Relaxed surfaces of Pt8Ge6SnAl (Pm)

Miller indices refer to the conventional cell with roughly a = 11.5 Å, b = 3.7 Å, c = 6.2 Å, beta = 90.1°. A slab's termination, or an adsorbate's site, needn't be the most stable one. Unless it was free, the lattice is the bulk crystal's, which may come from another functional.

A (011) slab (3 Al, 18 Ge, 24 Pt and 3 Sn atoms), relaxed in RPBE with the first 16 atoms held:
48
Lattice="7.3289 0 0 0.0394 11.7884 0 0 0 23.008" pbc="T T F"
Sn 2.914 4.08 10.381
Al 6.641 4.788 10.417
Ge 3.005 9.942 10.424
Ge 6.655 10.688 10.414
Pt 0.682 2.849 11.247
Pt 0.845 8.907 11.333
Pt 4.507 11.774 11.325
Pt 4.568 5.936 11.374
Pt 5.084 2.923 11.691
Pt 1.412 6.042 11.681
Pt 5.122 8.871 11.702
Pt 1.463 11.772 11.7
Ge 6.573 1.067 12.593
Ge 2.918 1.825 12.597
Ge 6.578 7.003 12.584
Ge 2.989 7.77 12.627
Sn 4.788 4.015 6.867
Ge 4.796 9.94 7.237
Ge 1.135 10.7 7.211
Al 1.121 4.813 7.623
Pt 2.586 2.835 8.089
Pt 2.625 8.867 8.245
Pt 6.248 0 8.252
Pt 3.272 5.917 8.328
Pt 6.279 5.906 8.259
Pt 6.936 2.987 8.436
Pt 6.963 8.929 8.431
Pt 3.3 11.727 8.439
Ge 1.098 1.079 9.238
Ge 4.769 1.873 9.2
Ge 4.817 7.761 9.246
Ge 1.111 7.042 9.253
Sn 1.065 4.099 13.707
Al 4.788 4.783 13.723
Ge 1.116 9.943 13.769
Ge 4.787 10.724 13.771
Pt 2.59 0.041 14.594
Pt 6.188 2.837 14.59
Pt 2.707 6.059 14.601
Pt 6.285 8.84 14.586
Pt 3.302 2.928 14.763
Pt 6.878 6.024 14.827
Pt 3.279 8.909 14.795
Pt 6.969 11.771 14.773
Ge 4.746 1.068 15.804
Ge 1.09 1.829 15.777
Ge 4.758 7.023 15.759
Ge 1.113 7.836 15.818

A (011) slab (3 Al, 18 Ge, 24 Pt and 3 Sn atoms), relaxed in RPBE with the first 24 atoms held:
48
Lattice="7.3289 0 0 0.0394 11.7884 0 0 0 23.008" pbc="T T F"
Sn 4.788 4.015 5.617
Ge 4.796 9.94 5.987
Ge 1.135 10.7 5.961
Al 1.121 4.813 6.373
Pt 2.586 2.835 6.839
Pt 6.248 0 7.002
Pt 6.279 5.906 7.009
Pt 2.625 8.867 6.995
Pt 3.272 5.917 7.078
Pt 6.936 2.987 7.186
Pt 6.963 8.929 7.181
Pt 3.3 11.727 7.189
Ge 4.769 1.873 7.95
Ge 1.098 1.079 7.988
Ge 1.111 7.042 8.003
Ge 4.817 7.761 7.996
Sn 2.914 4.08 9.131
Al 6.641 4.788 9.167
Ge 3.005 9.942 9.174
Ge 6.655 10.688 9.164
Pt 0.682 2.849 9.997
Pt 4.568 5.936 10.124
Pt 0.845 8.907 10.083
Pt 4.507 11.774 10.075
Pt 5.081 2.933 10.319
Pt 1.354 6.005 10.286
Pt 5.091 8.869 10.297
Pt 1.405 11.748 10.313
Ge 2.922 1.734 11.234
Ge 6.594 7.07 11.244
Ge 6.575 1.163 11.268
Ge 2.982 7.673 11.262
Sn 1.08 4.094 12.438
Al 4.794 4.787 12.455
Ge 1.115 9.922 12.497
Ge 4.788 10.744 12.493
Pt 2.573 0.028 13.279
Pt 6.191 2.842 13.294
Pt 2.7 6.061 13.291
Pt 6.267 8.844 13.26
Pt 3.318 2.887 13.396
Pt 3.295 8.886 13.414
Pt 6.976 11.785 13.421
Pt 6.89 6.044 13.482
Ge 4.765 7.029 14.443
Ge 4.753 1.065 14.499
Ge 1.102 1.818 14.469
Ge 1.123 7.836 14.511

A (011) slab with O added as an adsorbate (3 Al, 18 Ge, 1 O, 24 Pt and 3 Sn atoms), relaxed in RPBE with the first 24 atoms held:
49
Lattice="7.3289 0 0 0.0394 11.7884 0 0 0 23.008" pbc="T T F"
Ge 1.113 7.836 5.94
Ge 4.746 1.068 5.954
Ge 1.09 1.829 5.981
Ge 4.758 7.023 5.999
Pt 6.878 6.024 6.931
Pt 3.302 2.928 6.995
Pt 3.279 8.909 6.963
Pt 6.969 11.771 6.985
Pt 2.59 0.041 7.164
Pt 6.188 2.837 7.168
Pt 2.707 6.059 7.157
Pt 6.285 8.84 7.172
Al 4.788 4.783 8.035
Ge 1.116 9.943 7.989
Ge 4.787 10.724 7.987
Sn 1.065 4.099 8.051
Ge 2.989 7.77 9.131
Ge 6.573 1.067 9.165
Ge 2.918 1.825 9.161
Ge 6.578 7.003 9.174
Pt 5.084 2.923 10.067
Pt 1.412 6.042 10.077
Pt 5.122 8.871 10.056
Pt 1.463 11.772 10.058
Pt 4.497 0.002 10.286
Pt 4.564 5.984 10.273
Pt 0.888 8.898 10.28
Pt 0.723 2.789 10.364
Sn 2.926 4.111 11.249
Al 6.636 4.73 11.172
Ge 3.006 10.032 11.222
Ge 6.645 10.622 11.21
Ge 1.113 1.06 12.49
Ge 1.089 6.945 12.546
Ge 4.826 7.752 12.485
Ge 4.811 1.999 12.781
Pt 7.018 3.043 13.116
Pt 6.993 8.92 13.214
Pt 6.29 5.816 13.347
Pt 3.278 5.881 13.267
Pt 3.339 11.763 13.251
Pt 2.622 8.879 13.37
Pt 6.29 11.767 13.376
Pt 2.604 2.893 13.541
Al 0.993 4.756 14.446
Ge 4.807 9.927 14.405
Ge 1.145 10.697 14.446
Sn 3.684 4.541 15.651
O 1.673 4.871 16.048

A (011) slab with O added as an adsorbate (3 Al, 18 Ge, 1 O, 24 Pt and 3 Sn atoms), relaxed in RPBE with the first 24 atoms held:
49
Lattice="7.3289 0 0 0.0394 11.7884 0 0 0 23.008" pbc="T T F"
Ge 1.113 7.836 5.94
Ge 4.746 1.068 5.954
Ge 1.09 1.829 5.981
Ge 4.758 7.023 5.999
Pt 6.878 6.024 6.931
Pt 3.302 2.928 6.995
Pt 3.279 8.909 6.963
Pt 6.969 11.771 6.985
Pt 2.59 0.041 7.164
Pt 6.188 2.837 7.168
Pt 2.707 6.059 7.157
Pt 6.285 8.84 7.172
Al 4.788 4.783 8.035
Ge 1.116 9.943 7.989
Ge 4.787 10.724 7.987
Sn 1.065 4.099 8.051
Ge 2.989 7.77 9.131
Ge 6.573 1.067 9.165
Ge 2.918 1.825 9.161
Ge 6.578 7.003 9.174
Pt 5.084 2.923 10.067
Pt 1.412 6.042 10.077
Pt 5.122 8.871 10.056
Pt 1.463 11.772 10.058
Pt 4.553 5.971 10.248
Pt 0.866 8.877 10.24
Pt 4.52 11.758 10.296
Pt 0.727 2.823 10.401
Al 6.656 4.766 11.172
Ge 6.664 10.611 11.218
Sn 2.902 4.166 11.307
Ge 2.946 10.007 11.273
Ge 1.13 1.143 12.459
Ge 4.804 1.951 12.521
Ge 4.905 7.919 12.485
Pt 3.31 0.021 13.215
Pt 6.962 3.084 13.237
Pt 6.419 6.021 13.248
Pt 3.35 6.088 13.169
Pt 6.312 0.034 13.349
Pt 7.03 8.998 13.452
Pt 2.621 2.904 13.604
Pt 2.704 9.044 13.59
Ge 1.23 7.123 14.127
Al 1.097 4.592 14.549
Ge 4.871 10.061 14.472
Ge 1.204 10.94 14.602
Sn 4.813 4.26 14.687
O 1.165 6.004 15.62

A (011) slab with CO added as an adsorbate (3 Al, 1 C, 18 Ge, 1 O, 24 Pt and 3 Sn atoms), relaxed in RPBE with the first 24 atoms held:
50
Lattice="7.3289 0 0 0.0394 11.7884 0 0 0 23.008" pbc="T T F"
Ge 1.113 7.836 5.94
Ge 4.746 1.068 5.954
Ge 1.09 1.829 5.981
Ge 4.758 7.023 5.999
Pt 6.878 6.024 6.931
Pt 3.302 2.928 6.995
Pt 3.279 8.909 6.963
Pt 6.969 11.771 6.985
Pt 2.59 0.041 7.164
Pt 6.188 2.837 7.168
Pt 2.707 6.059 7.157
Pt 6.285 8.84 7.172
Al 4.788 4.783 8.035
Ge 1.116 9.943 7.989
Ge 4.787 10.724 7.987
Sn 1.065 4.099 8.051
Ge 2.989 7.77 9.131
Ge 6.573 1.067 9.165
Ge 2.918 1.825 9.161
Ge 6.578 7.003 9.174
Pt 5.084 2.923 10.067
Pt 1.412 6.042 10.077
Pt 5.122 8.871 10.056
Pt 1.463 11.772 10.058
Pt 4.504 0.009 10.302
Pt 4.541 5.953 10.267
Pt 0.888 8.899 10.278
Pt 0.727 2.824 10.413
Al 6.618 4.753 11.181
Ge 2.995 10.05 11.232
Ge 6.642 10.613 11.235
Sn 2.937 4.098 11.394
Ge 1.138 7.131 12.438
Ge 1.072 1.091 12.465
Ge 4.749 1.921 12.54
Ge 4.791 7.872 12.487
Pt 6.927 3.051 13.18
Pt 3.301 11.78 13.203
Pt 6.28 5.995 13.32
Pt 6.966 8.976 13.278
Pt 6.226 0.021 13.379
Pt 3.302 5.979 13.363
Pt 2.612 8.964 13.43
Pt 2.558 2.88 13.904
Al 1.101 4.922 13.963
Ge 4.788 10.008 14.487
Ge 1.097 10.741 14.514
Sn 4.922 4.207 14.871
C 2.258 2.316 15.705
O 2.087 1.998 16.804

A (011) slab with CO added as an adsorbate (3 Al, 1 C, 18 Ge, 1 O, 24 Pt and 3 Sn atoms), relaxed in RPBE with the first 24 atoms held:
50
Lattice="7.3289 0 0 0.0394 11.7884 0 0 0 23.008" pbc="T T F"
Sn 4.788 4.015 5.617
Ge 4.796 9.94 5.987
Ge 1.135 10.7 5.961
Al 1.121 4.813 6.373
Pt 2.586 2.835 6.839
Pt 6.248 0 7.002
Pt 6.279 5.906 7.009
Pt 2.625 8.867 6.995
Pt 3.272 5.917 7.078
Pt 6.936 2.987 7.186
Pt 6.963 8.929 7.181
Pt 3.3 11.727 7.189
Ge 4.769 1.873 7.95
Ge 1.098 1.079 7.988
Ge 1.111 7.042 8.003
Ge 4.817 7.761 7.996
Sn 2.914 4.08 9.131
Al 6.641 4.788 9.167
Ge 3.005 9.942 9.174
Ge 6.655 10.688 9.164
Pt 0.682 2.849 9.997
Pt 4.568 5.936 10.124
Pt 0.845 8.907 10.083
Pt 4.507 11.774 10.075
Pt 5.073 2.944 10.319
Pt 1.342 6.011 10.297
Pt 5.112 8.837 10.303
Pt 1.405 11.755 10.314
Ge 2.921 1.749 11.237
Ge 2.983 7.7 11.228
Ge 6.57 1.172 11.266
Ge 6.587 7.02 11.38
Sn 1.06 4.146 12.424
Ge 1.099 9.993 12.421
Al 4.798 4.816 12.473
Ge 4.784 10.789 12.474
Pt 6.164 2.839 13.238
Pt 2.734 6.116 13.224
Pt 6.26 8.878 13.249
Pt 2.569 0.068 13.279
Pt 6.924 0.007 13.433
Pt 3.293 2.923 13.401
Pt 3.261 8.962 13.37
Pt 6.951 6.08 13.802
Ge 4.732 1.093 14.499
Ge 1.083 1.842 14.456
Ge 4.665 7.17 14.468
Ge 1.081 8.175 14.585
C 7.225 5.351 15.56
O 0.033 4.937 16.63

A (011) slab (3 Al, 18 Ge, 24 Pt and 3 Sn atoms), relaxed in RPBE with the first 24 atoms held:
48
Lattice="7.3289 0 0 0.0394 11.7884 0 0 0 23.008" pbc="T T F"
Ge 1.113 7.836 5.94
Ge 4.746 1.068 5.954
Ge 1.09 1.829 5.981
Ge 4.758 7.023 5.999
Pt 6.878 6.024 6.931
Pt 3.302 2.928 6.995
Pt 3.279 8.909 6.963
Pt 6.969 11.771 6.985
Pt 2.59 0.041 7.164
Pt 6.188 2.837 7.168
Pt 2.707 6.059 7.157
Pt 6.285 8.84 7.172
Al 4.788 4.783 8.035
Ge 1.116 9.943 7.989
Ge 4.787 10.724 7.987
Sn 1.065 4.099 8.051
Ge 2.989 7.77 9.131
Ge 6.573 1.067 9.165
Ge 2.918 1.825 9.161
Ge 6.578 7.003 9.174
Pt 5.084 2.923 10.067
Pt 1.412 6.042 10.077
Pt 5.122 8.871 10.056
Pt 1.463 11.772 10.058
Pt 4.561 5.986 10.27
Pt 0.88 8.893 10.279
Pt 4.535 11.785 10.307
Pt 0.715 2.819 10.408
Al 6.605 4.717 11.23
Ge 2.991 10.027 11.232
Ge 6.645 10.609 11.228
Sn 2.936 4.138 11.282
Ge 1.098 1.064 12.491
Ge 4.771 1.894 12.537
Ge 1.114 7.03 12.481
Ge 4.807 7.771 12.502
Pt 6.951 2.983 13.249
Pt 6.974 8.925 13.261
Pt 3.316 11.739 13.251
Pt 3.281 5.908 13.395
Pt 6.273 5.883 13.397
Pt 2.618 8.891 13.405
Pt 6.283 11.768 13.386
Pt 2.588 2.854 13.564
Al 1.115 4.807 14.067
Ge 4.792 9.953 14.447
Ge 1.128 10.698 14.485
Sn 4.797 4.013 14.847
